Relaxed surfaces of NbO (Pm-3m)

Miller indices refer to the conventional cell with roughly a = 4.2 Å. A slab's termination, or an adsorbate's site, needn't be the most stable one. Unless it was free, the lattice is the bulk crystal's, which may come from another functional.

A (310) slab (24 Nb and 24 O atoms), relaxed in r2SCAN with the first 18 atoms held:
48
Lattice="4.2175 0 0 0 13.3368 0 0 0 26.1163" pbc="T T F"
O 0 6.002 11.391
Nb 2.109 6.002 11.391
O 0 12.67 11.391
Nb 2.109 12.67 11.391
Nb 0 4.001 12.058
O 2.109 10.669 12.058
O 0 2.001 12.725
Nb 2.109 2.001 12.725
O 0 8.669 12.725
Nb 2.109 8.669 12.725
Nb 0 0 13.392
O 2.109 6.668 13.392
O 0 4.668 14.058
Nb 2.109 4.668 14.058
O 0 11.336 14.058
Nb 2.109 11.336 14.058
O 2.109 2.667 14.725
Nb 0 9.336 14.725
O 0 11.258 7.335
Nb 2.109 11.094 7.538
O 2.109 9.226 8.069
O 0 0.653 8.684
O 0 7.322 8.768
Nb 2.109 0.63 8.915
Nb 2.109 7.322 8.881
Nb 0 12.028 9.24
O 2.109 5.352 9.407
Nb 2.109 9.984 10.017
O 0 3.399 10.115
Nb 2.109 3.468 10.12
O 0 10.023 10.102
Nb 0 7.984 10.673
O 2.109 1.384 10.75
O 0 0.73 15.35
Nb 2.109 0.71 15.411
O 0 7.302 15.506
Nb 2.109 7.361 15.49
Nb 0 5.246 15.962
O 2.109 12.075 15.959
Nb 2.109 3.253 16.672
O 0 10.152 16.733
Nb 2.109 10.074 16.759
O 0 3.407 17.033
O 2.109 8.205 17.237
Nb 0 1.194 17.383
Nb 2.109 12.868 17.92
Nb 0 11.42 18.382
O 0 0.016 19.032
